Relaxed structures: P63/mmc Mg(0001) on P4/mmm MnIr(101)

3 cells of Mg(0001) on 1 of MnIr(101), with [01-10] along [1-1-1]; the film is strained by +0.3% and −4.2% in the plane and +0.9% along its normal. The learned potential PET-MAD placed the film on the substrate, for up to three pairs of terminations. DFT then relaxed up to 6 Å on each side of the interface, with the rest of the substrate held and the rest of the film rigid, and the same atoms of each slab alone.

The interface (Ir12Mg15Mn12), relaxed in r2SCAN+rVV10:
39
Lattice="5.2759 0 0 2.454 4.6704 0 0 0 38.4" pbc="T T F"
Mn 0.675 0.408 7.331
Ir 3.313 0.408 7.331
Ir 1.902 2.743 7.331
Mn 4.54 2.743 7.331
Mn 2.086 1.26 9.505
Ir 4.724 1.26 9.505
Ir 3.313 3.596 9.505
Mn 5.951 3.596 9.505
Mn 3.497 2.113 11.679
Ir 6.135 2.113 11.679
Ir 4.724 4.448 11.679
Mn 7.362 4.448 11.679
Mn 1.056 0.632 13.838
Ir 3.693 0.637 13.845
Mn 4.915 2.976 13.837
Ir 2.278 2.97 13.85
Mn 2.481 1.469 16.044
Ir 5.126 1.505 15.992
Ir 3.68 3.818 16.002
Mn 6.319 3.848 16.046
Mn 5.252 0.063 18.155
Mn 3.91 2.289 18.164
Ir 1.31 2.382 18.16
Ir 5.033 4.633 18.229
Mg 3.299 3.617 20.52
Mg 3.422 0.525 20.605
Mg 5.945 2.053 20.605
Mg 1.61 0.54 23.21
Mg 4.187 2.114 23.189
Mg 6.781 3.661 23.207
Mg 3.401 0.5 25.816
Mg 5.978 2.057 25.816
Mg 3.278 3.614 25.816
Mg 1.613 0.545 28.431
Mg 4.189 2.102 28.431
Mg 6.766 3.659 28.431
Mg 3.403 0.5 31.07
Mg 5.98 2.057 31.07
Mg 3.281 3.614 31.07

The strained slab of P63/mmc Mg(0001) alone (Mg15), relaxed in r2SCAN+rVV10:
15
Lattice="5.2759 0 0 2.454 4.6704 0 0 0 24" pbc="T T F"
Mg 3.378 0.479 6.75
Mg 5.954 2.034 6.752
Mg 3.255 3.59 6.755
Mg 1.584 0.544 9.389
Mg 4.161 2.101 9.389
Mg 6.737 3.658 9.386
Mg 3.376 0.479 11.996
Mg 5.953 2.036 11.996
Mg 3.254 3.593 11.996
Mg 1.588 0.524 14.612
Mg 4.165 2.081 14.612
Mg 6.741 3.638 14.612
Mg 3.379 0.479 17.25
Mg 5.955 2.036 17.25
Mg 3.256 3.593 17.25
